Relaxed structures: amorphous Nb21Te79 oxide

A learned potential made each cell by melting and quenching, and DFT then relaxed it at 0 K.

A cell of the glass, with its volume free (Nb6O65Te25), relaxed in r2SCAN+rVV10:
96
Lattice="11.3975 0 0 0 11.3975 0 0 0 11.3975" pbc="T T T"
Te 4.453 9.969 0.147
O 3.408 4.436 0.245
Te 0.507 2.427 0.257
O 2.659 9.83 0.601
O 0.151 8.186 0.785
Te 10.825 5.479 0.882
O 0.144 10.698 0.944
O 8.525 5.597 1.078
O 5.372 8.618 1.103
O 9.229 9.648 1.099
O 10.627 3.691 1.435
O 1.227 5.732 1.532
O 8.294 0.724 1.574
O 3.551 6.76 1.601
O 1.747 2.599 1.731
Te 7.118 4.481 1.795
O 5.016 11.192 1.79
O 6.038 6.015 1.918
Te 2.894 5.035 2.022
Te 1.181 9.434 2.035
Te 9.614 10.997 2.445
O 4.92 3.422 2.561
O 10.478 6.192 2.725
Te 8.734 6.974 2.759
Nb 5.03 7.543 2.825
O 1.463 11.306 2.958
O 10.864 9.404 3.283
O 3.937 9.19 3.378
O 8.13 10.232 3.514
O 7.968 5.433 3.571
Te 4.938 10.831 3.63
O 6.593 8.169 3.735
O 3.747 0.923 3.825
Nb 1.679 1.554 3.803
O 11.242 2.173 3.866
O 2.765 3.158 4.241
O 4.265 6.533 4.167
Nb 4.665 2.851 4.273
O 6.097 1.43 4.529
Te 9.964 3.349 4.698
O 9.036 7.617 4.666
O 8.786 1.818 4.869
O 5.932 4.045 5
Te 7.921 9.128 5.049
Te 0.132 9.883 5.366
O 1.572 0.93 5.54
O 0.342 8.043 5.691
O 9.704 9.994 5.799
Te 3.331 7.287 5.933
Te 7.236 1.814 6.079
O 8.38 4.111 6.18
Te 6.959 5.367 6.162
O 4.939 8.296 6.17
O 10.853 3.28 6.347
O 3.472 10.708 6.436
O 7.443 11.344 6.432
O 4.178 2.785 6.587
O 3.862 5.601 6.585
Te 10.872 6.63 6.795
O 0.67 10.491 7.299
O 1.292 6.405 7.367
O 8.264 6.377 7.429
Te 2.122 0.335 7.456
O 8.771 1.837 7.685
O 6.1 4.566 7.678
O 2.992 8.214 7.722
Nb 4.145 4.104 7.814
Te 4.325 9.549 7.85
O 10.308 7.796 8.129
Nb 10.017 3.243 8.212
O 7.851 9.22 8.203
Te 8.638 11.135 8.196
O 2.186 4.04 8.284
O 10.957 5.092 8.482
Nb 8.326 7.586 8.888
O 3.062 10.666 8.892
O 7.063 0.285 9.065
O 11.088 2.22 9.124
Te 1.347 5.445 9.15
O 4.036 5.847 9.214
O 8.742 4.088 9.404
O 4.408 3.055 9.524
O 6.608 7.043 9.532
Te 7.115 3.052 9.885
O 4.316 8.443 10.123
O 9.178 10.915 10.258
O 2.146 1.981 10.546
Te 5.019 6.683 10.542
O 9.219 7.916 10.539
O 8.431 1.937 10.748
O 0.674 4.168 10.805
Te 10.531 9.39 10.997
O 6.031 1.688 11.131
Te 7.454 0.276 11.215
O 6.561 4.339 11.224
Te 3.833 2.528 11.263

A cell of the glass, with its volume free (Nb8O70Te25), relaxed in r2SCAN+rVV10:
103
Lattice="11.6195 0 0 0 11.6195 0 0 0 11.6195" pbc="T T T"
O 10.991 2.658 0.002
O 0.719 9.352 0.054
O 3.252 11.084 0.25
Te 0.667 11.208 0.203
O 10.079 5.392 0.437
Te 8.625 11.161 0.49
O 8.306 1.302 0.743
Te 9.269 3.607 0.788
O 4.877 7.17 0.785
O 1.031 6.87 0.873
O 10.491 11.155 0.946
O 7.722 5.065 1.029
Nb 8.558 6.776 0.997
O 5.084 1.496 1.159
Te 4.656 5.307 1.168
O 10.103 7.971 1.274
O 7.204 8.111 1.468
O 5.085 9.86 1.744
O 0.774 4.017 1.817
Te 0.254 8.218 1.941
O 1.354 11.113 2.009
Nb 3.285 10.587 2.141
O 3.158 2.839 2.352
O 3.266 5.512 2.435
Te 5.665 8.204 2.563
O 5.948 5.974 2.729
Nb 4.9 1.969 2.923
O 5.863 3.556 3.03
O 2.729 8.919 2.954
O 8.674 6.437 3.105
Te 2.013 4.037 3.233
O 3.794 0.218 3.33
O 11.502 6.713 3.333
O 8.438 3.611 3.408
O 6.354 1.057 3.922
Nb 7.122 4.895 3.854
O 6.943 9.018 3.887
O 10.284 8.947 4.011
O 1.038 2.383 4.16
O 8.636 11.238 4.27
Te 9.966 7.099 4.415
O 11.25 0.173 4.75
Te 2.872 7.871 4.716
O 4.027 2.385 4.831
Te 9.788 3.428 5.033
Te 1.379 0.816 5.132
O 6.899 6.531 5.2
O 4.195 9.014 5.272
Nb 9.912 10.47 5.278
O 1.353 8.893 5.37
Nb 7.306 0.711 5.454
O 6.112 4.198 5.508
O 8.651 4.873 5.482
O 8.766 1.99 5.588
Te 6.73 8.728 5.756
O 8.666 8.75 5.939
O 6.519 10.671 6.019
O 3.54 4.561 6.208
Nb 4.539 2.74 6.539
O 6.214 1.742 6.572
O 2.511 7.093 6.745
O 11.06 7.57 6.657
O 9.023 11.185 6.849
O 1.021 1.52 6.852
O 10.471 3.601 6.904
Te 6.694 5.424 6.901
O 11.312 10.273 6.939
O 3.92 0.691 6.981
O 5.085 6.512 7.043
Te 0.945 8.862 7.3
O 2.39 10.303 7.391
Te 4.264 10.52 7.476
Te 3.459 5.735 7.692
Te 9.517 7.379 7.835
O 3.151 2.832 7.958
O 5.541 3.981 7.978
O 8.037 3.45 8.284
O 7.243 8.222 8.321
O 9.865 1.347 8.544
Te 2.162 1.376 8.618
Te 9.966 3.207 8.698
Nb 10.014 11.011 8.66
O 9.955 8.922 8.786
O 10.538 6.138 8.939
O 4.301 10.833 9.338
O 4.093 7.61 9.36
O 0.948 2.528 9.519
O 11.594 11.068 9.518
O 6.254 1.593 9.612
O 6.339 5.918 9.636
Te 6.636 3.409 9.683
O 1.488 7.134 9.752
Te 6.515 7.718 9.96
O 8.83 11.002 10.205
O 3.522 1.69 10.388
O 0.584 4.871 10.507
O 8.598 3.372 10.664
Te 11.438 6.614 10.679
O 8.304 7.321 10.818
Te 4.784 0.424 10.925
Te 3.029 7.505 10.905
O 3.305 5.614 11.241
Te 1.118 3.327 11.461

A cell of the glass, with its volume free (Nb6O67Te26), relaxed in r2SCAN+rVV10:
99
Lattice="11.4986 0 0 0 11.4986 0 0 0 11.4986" pbc="T T T"
Te 7.976 3.437 0.273
O 10.316 0.081 0.387
O 5.227 0.194 0.408
Te 4.225 2.172 0.558
O 1.845 9.868 0.613
O 9.782 3.585 0.79
O 3.624 4.048 0.86
Te 6.899 11.157 1.017
O 7.306 4.946 1.138
O 2.86 6.577 1.378
O 6.328 9.324 1.446
O 7.605 2.096 1.615
Nb 0.001 3.934 1.744
O 0.498 2.192 1.761
O 11.115 6.049 1.818
O 8.88 7.574 1.811
Te 3.15 9.344 1.978
Te 10.779 7.869 2.064
Te 10.261 0.231 2.28
O 4.798 2.182 2.374
Te 3.345 5.124 2.438
O 6.322 6.856 2.371
O 9.569 10.065 2.661
O 0.57 11.129 2.731
O 3.194 11.103 2.729
O 6.632 0.042 2.834
O 1.666 4.365 2.764
Te 7.697 5.572 3.098
O 1.823 8.713 3.139
Te 6.474 8.557 3.244
Nb 6.531 2.092 3.335
O 10.352 3.718 3.378
Te 1.819 0.848 3.518
O 6.638 4.001 3.475
O 4.687 8.717 3.663
O 10.979 7.677 3.96
O 8.04 1.693 4.451
O 2.354 6.444 4.609
O 6.847 6.334 4.745
O 0.043 1.18 4.786
O 5.611 1.352 4.928
Nb 1.173 8.035 4.932
O 2.181 0.007 5.23
Te 10.17 3.42 5.226
O 8.698 4.762 5.176
O 4.232 4.446 5.263
O 0.239 9.734 5.535
O 11.411 4.724 5.622
Te 7.052 0.402 5.788
O 2.718 8.777 5.82
Te 4.086 10.09 5.943
Te 3.628 5.998 5.986
Te 7.078 4.931 6.229
Te 0.312 0.005 6.288
O 9.796 11.098 6.377
O 0.636 7.175 6.554
O 5.271 8.668 6.598
Te 9.609 9.16 6.71
O 7.625 1.746 6.989
O 5.614 11.404 7.078
O 2.395 5.147 7.192
O 7.32 6.476 7.306
O 7.82 9.421 7.326
O 11.077 2.354 7.566
Te 0.217 5.633 7.605
O 8.264 4.173 7.666
O 9.915 6.456 7.663
O 3.415 10.519 7.674
Te 3.153 3.155 7.944
Nb 6.355 8.311 8.151
O 10.507 9.286 8.32
O 4.645 4.276 8.602
O 4.193 1.679 8.84
Te 7.266 2.215 8.826
Nb 8.642 5.737 8.919
O 5.155 6.945 8.94
Nb 4.736 11.37 8.945
O 1.857 3.206 9.221
O 0.601 6.628 9.275
O 7.852 7.639 9.328
O 5.707 9.589 9.274
O 6.626 0.537 9.418
O 9.027 1.766 9.424
Te 10.882 2.634 9.363
O 10.079 4.36 9.421
O 0.631 11.214 9.745
O 6.986 5.109 9.773
O 2.977 5.857 10.038
Te 4.98 5.463 10.106
Te 1.744 9.749 10.192
Te 10.181 10.41 10.201
O 3.356 10.915 10.175
O 9.33 6.362 10.781
O 11.325 9.07 10.828
Te 1.41 6.265 10.987
O 5.71 2.899 11.207
O 8.71 9.332 11.185
Te 8.017 7.584 11.38
O 0.846 4.522 11.486

A cell of the glass, with its volume free (Nb6O65Te25), relaxed in r2SCAN+rVV10:
96
Lattice="11.4092 0 0 0 11.4092 0 0 0 11.4092" pbc="T T T"
O 0.058 0.788 0.147
O 7.225 1.478 0.11
Te 1.529 1.909 0.098
Te 9.173 1.069 0.184
O 4.251 8.114 0.21
Te 6.319 5.01 0.509
Te 5.625 0.657 0.775
O 7.309 6.574 0.823
O 9.517 2.721 0.964
O 10.698 9.183 1.01
O 0.843 3.289 1.29
Nb 10.522 4.308 1.433
O 3.688 10.5 1.524
O 9.182 0.248 1.856
O 6.614 10.907 1.895
O 11.252 6.14 2.025
O 2.279 1.494 2.079
O 5.031 5.836 2.071
O 8.907 4.697 2.482
O 1.535 9.267 2.668
O 2.758 4.515 2.76
Te 10.996 9.662 2.979
O 5.384 3.396 3.222
O 8.656 9.341 3.159
Te 2.905 10.483 3.211
Nb 1.742 2.819 3.355
O 0.018 4.1 3.371
Nb 7.929 11.316 3.421
O 7.196 1.639 3.643
Te 4.396 5.004 3.6
Te 8.23 7.555 3.77
O 10.805 7.975 3.793
O 4.014 9.046 3.841
Te 0.28 6.015 3.885
O 6.399 7.995 3.92
O 0.404 1.591 4.037
Te 5.174 1.705 4.23
Te 8.742 4.206 4.337
O 3.282 2.401 4.387
O 9.39 0.195 4.574
O 7.364 5.378 4.604
O 6.547 10.615 4.629
O 10.003 5.697 4.806
O 0.445 10.404 4.992
O 1.601 4.072 5.204
Te 5.429 9.114 5.236
Te 11.216 0.663 5.6
O 8.579 8.08 5.58
O 5.686 2.243 5.907
O 4.818 6.989 5.887
O 4.005 10.947 5.963
O 1.74 0.98 6.268
O 8.544 3.13 6.757
Te 7.724 1.426 6.995
Te 2.083 3.987 6.977
O 4.178 4.563 7.044
O 1.908 5.94 6.959
O 11.014 7.418 6.961
Te 2.503 10.868 7.101
O 6.771 5.358 7.437
Te 9.185 7.721 7.358
O 0.187 3.933 7.546
Te 5.019 6.169 7.544
O 6.665 8.9 7.478
O 9.458 9.613 7.496
O 0.256 11.162 7.989
O 9.078 0.735 8.171
Te 1.267 7.266 8.178
O 5.84 0.11 8.284
O 9.383 5.373 8.33
O 6.844 2.401 8.43
Nb 7.928 4.244 8.511
O 3.139 0.456 8.614
Te 4.765 1.683 8.584
Te 10.182 10.657 8.945
Nb 6.135 9.674 8.999
O 4.194 9.22 9.142
Nb 10.889 4.225 9.281
O 0.34 6.129 9.329
O 2.936 6.466 9.388
O 9.408 3.126 9.454
O 11.307 8.82 9.548
O 6.438 7.925 10.037
O 7.749 10.057 10.04
O 0.826 3.143 10.091
O 7.183 4.696 10.152
O 4.742 1.799 10.431
O 9.168 7.744 10.538
O 4.86 5.55 10.827
Te 3.402 9.704 10.895
O 5.292 10.573 10.975
O 1.864 8.18 11.111
O 10.447 5.003 11.172
Te 11.111 7.787 11.163
Te 3.154 6.537 11.261
Te 7.62 8.436 11.385

A cell of the glass, with its volume free (Nb8O70Te25), relaxed in r2SCAN+rVV10:
103
Lattice="11.5816 0 0 0 11.5816 0 0 0 11.5816" pbc="T T T"
Nb 8.725 11.131 0.01
O 8.931 1.648 0.06
O 8.15 9.278 0.367
Te 10.005 4.92 0.516
Te 0.456 9.55 0.875
O 6.432 2.267 1.018
O 1.302 3.825 1
O 10.512 10.595 0.953
O 8.429 4.083 1.114
Te 2.596 5.416 1.18
Te 7.394 7.801 1.204
O 11.074 7.902 1.182
O 3.576 1.964 1.281
Te 5.08 0.964 1.558
Nb 0.835 2.123 1.64
O 3.977 6.93 1.614
O 8.169 0.077 1.8
Te 8.277 2.147 1.769
O 10.671 2.328 1.859
O 5.885 8.851 2.056
O 1.389 0.246 2.313
O 10.066 5.766 2.305
O 1.308 6.258 2.38
O 3.315 4.582 2.749
O 3.039 9.239 2.714
Te 11.231 7.143 2.962
Te 4.434 8.036 3.046
O 0.473 9.406 3.049
O 5.599 1.424 3.35
O 9.086 8.673 3.406
O 6.499 6.3 3.514
O 1.117 2.785 3.558
Te 9.628 10.5 3.736
Nb 1.903 10.698 3.676
O 3.614 11.454 3.851
Te 6.04 4.56 4.084
Te 2.204 4.104 4.379
O 3.473 2.764 4.569
O 7.934 10.732 4.585
O 9.879 1.061 4.785
O 8.991 6.509 4.927
O 0.899 0.124 4.955
Nb 4.489 1.2 4.995
Te 7.684 7.844 5.018
O 7.614 4.201 5.117
O 1.153 7.063 5.198
O 10.729 4.325 5.391
O 4.803 5.15 5.378
O 10.478 9.911 5.403
Te 11.384 1.441 5.79
O 5.716 2.52 5.765
O 2.378 9.678 5.842
O 5.792 11.487 5.792
Te 7.531 0.655 5.888
Nb 9.211 4.878 6.058
O 3.14 0.798 6.344
O 3.857 7.456 6.306
O 6.747 6.732 6.446
O 1.911 3.71 6.553
Nb 1.901 7.837 6.57
O 8.537 8.564 6.575
Te 5.066 6.336 7.19
Te 9.81 9.858 7.209
O 8.346 11.137 7.25
O 11.035 0.292 7.262
O 8.969 3.319 7.444
Te 2.504 10.968 7.389
O 9.597 5.998 7.533
Te 6.114 3.205 7.614
O 0.539 8.512 7.712
O 6.826 1.464 7.821
O 1.826 6.225 7.949
O 4.193 10.507 7.937
Te 0.988 4.498 7.961
O 4.291 2.816 8.059
O 5.386 7.82 8.545
O 2.235 1.246 8.978
O 2.77 8.413 9.004
O 11.042 2.293 9.22
Te 9.046 2.597 9.238
O 7.335 5.874 9.226
O 9.024 8.332 9.183
Te 5.759 11.033 9.231
Nb 9.188 6.594 9.304
O 2.1 3.939 9.376
O 6.616 3.306 9.621
Te 0.138 0.566 9.739
Te 3.447 2.453 9.749
O 11.148 6.405 9.672
Nb 0.956 7.696 9.665
O 4.769 0.836 10.026
O 9.407 4.252 10.023
O 4.699 5.341 10.011
Te 4.325 7.961 10.111
O 9.897 11.514 10.062
O 0.181 9.223 10.483
O 4.944 9.757 10.462
Te 6.404 5.009 10.642
O 7.145 11.367 10.639
O 1.83 7.094 11.14
O 0.703 1.216 11.432
O 9.02 6.387 11.4
O 6.333 7.239 11.361

A cell of the glass, with its volume free (Nb6O67Te26), relaxed in r2SCAN+rVV10:
99
Lattice="11.6061 0 0 0 11.6061 0 0 0 11.6061" pbc="T T T"
O 8.785 11.566 0.025
O 7.116 7.139 0.077
O 5.754 2.853 0.436
Te 2.017 5.883 0.417
O 9.711 6.671 0.519
O 1.398 11.393 0.622
Te 7.691 3.164 0.714
O 0.359 4.857 0.714
O 2.357 2.42 0.787
Te 8.902 9.803 0.942
O 11.506 9.067 1.066
O 4.208 0.35 1.317
Te 5.066 4.693 1.323
O 2.439 8.864 1.436
O 9.402 4.195 1.495
Te 10.469 1.189 1.558
Te 2.342 0.835 1.867
O 6.884 4.497 1.941
Nb 10.595 5.506 1.895
O 0.876 6.719 2.156
O 10.051 11.075 2.162
O 5.11 6.403 2.271
O 7.985 9.501 2.533
O 0.426 1.404 2.595
O 4.335 3.754 2.843
Te 1.182 8.406 2.903
O 6.412 0.104 2.994
O 9.554 1.985 3.075
O 10.195 6.932 3.28
Te 6.646 7.129 3.347
O 5.631 8.729 3.417
Te 2.584 4.221 3.63
O 10.921 4.528 3.655
O 2.825 7.947 3.819
Nb 6.76 10.36 4.005
O 2.361 2.5 4.261
Te 10.63 2.568 4.602
O 6.129 5.813 4.705
O 0.927 6.603 4.822
Te 7.479 4.207 4.884
Nb 10.578 6.241 5.019
O 8.334 10.847 4.999
O 7.443 8.145 5.09
O 3.194 4.997 5.173
O 8.709 5.6 5.177
O 10.331 0.805 5.542
O 9.056 3.05 5.486
Te 10.143 10.522 5.501
O 5.502 10.82 5.513
Te 2.566 7.18 5.647
Te 3.005 0.974 5.798
O 10.483 7.6 6.245
O 1.645 8.775 6.237
O 11.167 4.791 6.371
O 4.436 1.931 6.509
O 6.908 3.946 6.667
O 1.627 1.754 6.847
Te 6.823 7.548 6.793
O 0.255 10.967 6.785
O 4.566 8.607 6.893
O 3.187 11.027 7.045
O 9.553 9.886 7.233
Te 5.24 10.3 7.308
O 6.976 9.351 7.428
O 1.79 6.172 7.516
Te 4.68 3.793 7.6
O 8.394 7.112 7.716
O 8.2 1.262 7.792
Nb 1.733 9.77 7.9
Te 0.148 0.913 8
Te 0.372 5.093 8.052
Nb 10.052 8.238 8.164
Te 7.835 2.985 8.471
O 0.14 8.902 8.638
O 5.941 2.754 8.694
O 3.282 3.204 8.709
O 10.764 6.364 8.684
O 5.164 5.329 8.904
O 2.869 8.973 9.041
O 1.327 11.419 8.971
Te 4.082 6.96 9.148
O 10.32 0.118 9.442
Te 8.48 0.074 9.588
O 5.623 8.076 9.633
O 0.83 2.24 9.789
O 9.237 8.332 9.914
O 8.066 1.904 10.177
O 3.668 1.146 10.338
Nb 2.436 2.692 10.378
O 2.262 4.625 10.576
Te 8.567 6.527 10.635
O 7.82 4.398 10.914
O 4.534 10.205 10.882
O 3.874 6.798 11.008
O 1.227 7.257 11.012
Te 5.096 0.383 11.282
Te 5.612 8.576 11.547
Te 1.312 9.316 11.511
O 7.049 9.825 11.508
